Relaxed structures: Im-3m Ta(110) on Pm-3n V3Sb(110)

9 cells of Ta(110) on 2 of V3Sb(110), with [1-1-1] along [1-11]; the film is strained by −0.9% and −0.9% in the plane and +1.1% along its normal. The learned potential PET-MAD placed the film on the substrate, for up to three pairs of terminations. DFT then relaxed up to 6 Å on each side of the interface, with the rest of the substrate held and the rest of the film rigid, and the same atoms of each slab alone.

The interface (Sb16Ta45V48), relaxed in r2SCAN+rVV10:
109
Lattice="4.8986 6.9276 0 -4.8986 6.9276 0 0 0 38.4" pbc="T T F"
Sb 0 0.012 7.263
Sb 0 6.94 7.263
Sb -2.45 10.376 7.269
Sb 2.449 10.376 7.269
V -0.002 4.29 8.176
V -2.451 6.103 8.179
V 2.447 6.103 8.179
V -0.002 11.217 8.176
V -1.222 1.73 9.061
V 1.224 1.73 9.061
V -1.222 8.657 9.061
V 1.224 8.658 9.061
V -2.45 4.378 9.841
V 2.448 4.378 9.841
V -0.001 6.014 9.838
V -0.001 12.942 9.838
Sb 0 3.466 10.755
Sb -2.45 6.926 10.756
Sb 2.449 6.926 10.756
Sb 0 10.393 10.755
V 0 0.877 11.592
V 0 7.805 11.592
V -2.45 9.516 11.592
V 2.449 9.516 11.592
V -3.674 5.196 12.461
V -1.225 5.196 12.461
V 1.225 5.196 12.461
V 3.674 5.196 12.461
V 0 2.598 13.326
V -2.449 7.794 13.326
V 2.449 7.794 13.326
V 0 9.525 13.326
Sb 0 0 14.192
Sb -2.449 3.464 14.192
Sb 2.449 3.464 14.192
Sb 0 6.928 14.192
V -0.003 4.345 15.017
V 2.458 6.032 15.031
V -2.459 6.071 15.096
V 0 11.271 15.052
V 1.202 1.755 15.916
V -1.25 8.627 15.907
V 1.228 8.642 15.898
V 3.671 8.662 15.901
V 2.483 4.227 16.822
V -2.475 4.346 16.784
V -0.087 6.138 16.779
V 0.004 12.936 16.801
Sb 0.031 3.626 17.579
Sb 2.418 6.793 17.565
Sb -0.038 10.316 17.601
Sb -2.539 7.003 17.725
V -0.189 1.094 18.275
V 2.464 9.449 18.453
V 0.043 7.658 18.641
V -2.511 9.569 18.998
V -1.17 5.41 19.415
V 1.27 5.23 19.538
V 1.477 11.552 19.49
V -1.121 11.943 19.536
V -4.141 7.019 20.046
V 2.765 7.638 20.042
V 0.182 9.248 20.049
V -0.413 2.955 20.075
Ta -1.971 7.851 21.677
Ta 1.742 3.918 21.796
Ta 0.639 7.059 21.755
Ta -0.924 4.752 21.934
Ta 3.341 6.237 21.949
Ta 2.257 9.453 21.875
Ta -3.644 5.542 21.984
Ta -0.503 10.262 22.017
Ta 0.128 1.603 22.074
Ta 1.182 5.536 24.235
Ta -1.501 6.325 24.224
Ta -2.602 9.376 24.216
Ta -0.429 3.217 24.283
Ta -4.235 7.072 24.293
Ta 2.792 7.853 24.279
Ta 0.097 8.59 24.255
Ta 1.745 10.917 24.288
Ta -1.011 11.708 24.299
Ta 0.107 1.69 26.593
Ta 1.74 3.999 26.593
Ta -0.981 4.769 26.593
Ta -3.703 5.539 26.593
Ta 3.373 6.308 26.593
Ta 0.652 7.078 26.593
Ta -2.07 7.848 26.593
Ta 2.284 9.387 26.593
Ta -0.437 10.157 26.593
Ta -0.434 3.23 28.974
Ta 1.199 5.539 28.974
Ta -1.523 6.309 28.974
Ta -4.244 7.078 28.974
Ta 2.832 7.848 28.974
Ta 0.11 8.618 28.974
Ta -2.611 9.388 28.974
Ta 1.743 10.927 28.974
Ta -0.978 11.697 28.974
Ta 0.115 1.691 31.206
Ta 1.748 4 31.206
Ta -0.973 4.77 31.206
Ta -3.695 5.539 31.206
Ta 3.381 6.309 31.206
Ta 0.66 7.079 31.206
Ta -2.062 7.849 31.206
Ta 2.293 9.388 31.206
Ta -0.429 10.158 31.206

The strained slab of Im-3m Ta(110) alone (Ta45), relaxed in r2SCAN+rVV10:
45
Lattice="4.8986 6.9276 0 -4.8986 6.9276 0 0 0 22.4" pbc="T T F"
Ta 0.044 1.671 6.612
Ta 1.677 3.981 6.612
Ta -1.045 4.75 6.612
Ta -3.766 5.52 6.612
Ta 3.31 6.29 6.612
Ta 0.588 7.059 6.612
Ta -2.133 7.829 6.612
Ta 2.221 9.369 6.612
Ta -0.5 10.138 6.612
Ta -0.5 3.211 8.887
Ta 1.132 5.52 8.887
Ta -1.589 6.29 8.887
Ta -4.31 7.059 8.887
Ta 2.765 7.829 8.887
Ta 0.044 8.599 8.887
Ta -2.678 9.368 8.887
Ta 1.677 10.908 8.887
Ta -1.045 11.678 8.887
Ta 0.044 1.671 11.202
Ta 1.677 3.98 11.202
Ta -1.045 4.75 11.202
Ta -3.766 5.52 11.202
Ta 3.31 6.29 11.202
Ta 0.588 7.059 11.202
Ta -2.133 7.829 11.202
Ta 2.221 9.369 11.202
Ta -0.5 10.138 11.202
Ta -0.497 3.211 13.583
Ta 1.136 5.52 13.583
Ta -1.586 6.29 13.583
Ta -4.307 7.06 13.583
Ta 2.768 7.829 13.583
Ta 0.047 8.599 13.583
Ta -2.675 9.369 13.583
Ta 1.68 10.908 13.583
Ta -1.042 11.678 13.583
Ta 0.052 1.672 15.815
Ta 1.685 3.981 15.815
Ta -1.036 4.751 15.815
Ta -3.758 5.521 15.815
Ta 3.318 6.29 15.815
Ta 0.596 7.06 15.815
Ta -2.125 7.83 15.815
Ta 2.229 9.369 15.815
Ta -0.492 10.139 15.815

The interface (Sb16Ta45V48), relaxed in r2SCAN+rVV10:
109
Lattice="4.8986 6.9276 0 -4.8986 6.9276 0 0 0 38.4" pbc="T T F"
Sb 0.008 0.049 6.915
Sb 0.008 6.977 6.915
V -2.443 6.207 7.924
V 2.455 6.207 7.924
V 0.01 4.35 7.97
V 0.01 11.277 7.97
V -1.215 1.723 8.816
V -3.68 8.649 8.821
V 1.218 8.649 8.821
V -1.215 8.65 8.816
V -2.451 4.355 9.399
V 2.447 4.355 9.399
V 0.001 6.014 9.506
V 0.001 12.941 9.506
Sb -0.001 3.487 10.487
Sb -2.446 6.896 10.497
Sb 2.452 6.896 10.497
Sb -0.001 10.414 10.487
V 0.003 0.889 11.314
V 0.003 7.817 11.314
V -2.449 9.518 11.281
V 2.449 9.518 11.281
V -1.217 5.191 12.202
V 1.221 5.192 12.201
V -1.217 12.119 12.202
V 1.221 12.12 12.201
V 0 2.598 13.036
V -2.449 7.794 13.036
V 2.449 7.794 13.036
V 0 9.525 13.036
Sb 0 0 13.902
Sb -2.449 3.464 13.902
Sb 2.449 3.464 13.902
Sb 0 6.928 13.902
V 0 4.33 14.768
V -2.449 6.062 14.768
V 2.449 6.062 14.768
V 0 11.257 14.768
V -1.226 1.741 15.63
V 1.221 1.742 15.624
V -1.218 8.674 15.624
V 1.225 8.67 15.634
V -2.445 4.333 16.508
V 2.445 4.313 16.497
V -0.001 6.048 16.517
V -0.001 12.99 16.515
Sb -2.455 6.924 17.32
Sb 2.45 6.893 17.323
Sb -0.001 3.461 17.385
Sb -0.001 10.426 17.382
V -2.446 9.467 18.13
V 2.44 9.466 18.121
V 0.008 7.796 18.238
V -0.005 0.842 18.306
V -1.183 5.32 19.093
V 1.184 5.253 19.146
V -3.721 5.342 19.154
V 3.72 5.303 19.177
V 2.466 7.642 19.895
V -2.494 7.743 19.945
V 0.127 9.462 19.941
V -0.059 2.507 19.99
Sb -2.41 3.551 20.593
Sb -2.396 10.324 20.588
Ta 0.097 6.919 20.907
Ta 4.734 6.941 21.08
Ta -0.194 4.429 22.031
Ta -2.466 6.222 22.047
Ta 0.216 11.233 22.027
Ta 2.397 5.648 22.105
Ta 2.146 8.463 22.411
Ta -0.959 8.782 22.432
Ta 1.067 1.987 22.523
Ta -0.132 6.911 24.219
Ta 0.214 12.783 24.354
Ta -2.022 4.789 24.461
Ta -1.45 10.445 24.543
Ta -0.855 1.926 24.592
Ta 0.815 4.166 24.627
Ta 1.134 9.556 24.639
Ta 2.49 6.552 24.706
Ta -2.826 7.881 24.695
Ta 1.328 2.607 26.931
Ta -1.394 3.377 26.931
Ta 2.961 4.916 26.931
Ta 0.239 5.686 26.931
Ta -2.482 6.456 26.931
Ta 4.593 7.226 26.931
Ta 1.872 7.995 26.931
Ta -0.849 8.765 26.931
Ta 0.783 11.074 26.931
Ta -0.846 1.838 29.312
Ta 0.786 4.147 29.312
Ta -1.935 4.917 29.312
Ta 2.419 6.456 29.312
Ta -0.302 7.226 29.312
Ta -3.023 7.996 29.312
Ta 1.331 9.535 29.312
Ta -1.391 10.305 29.312
Ta 0.242 12.614 29.312
Ta 1.336 2.608 31.544
Ta -1.385 3.378 31.544
Ta 2.969 4.917 31.544
Ta 0.247 5.687 31.544
Ta -2.474 6.457 31.544
Ta 4.602 7.226 31.544
Ta 1.88 7.996 31.544
Ta -0.841 8.766 31.544
Ta 0.792 11.075 31.544
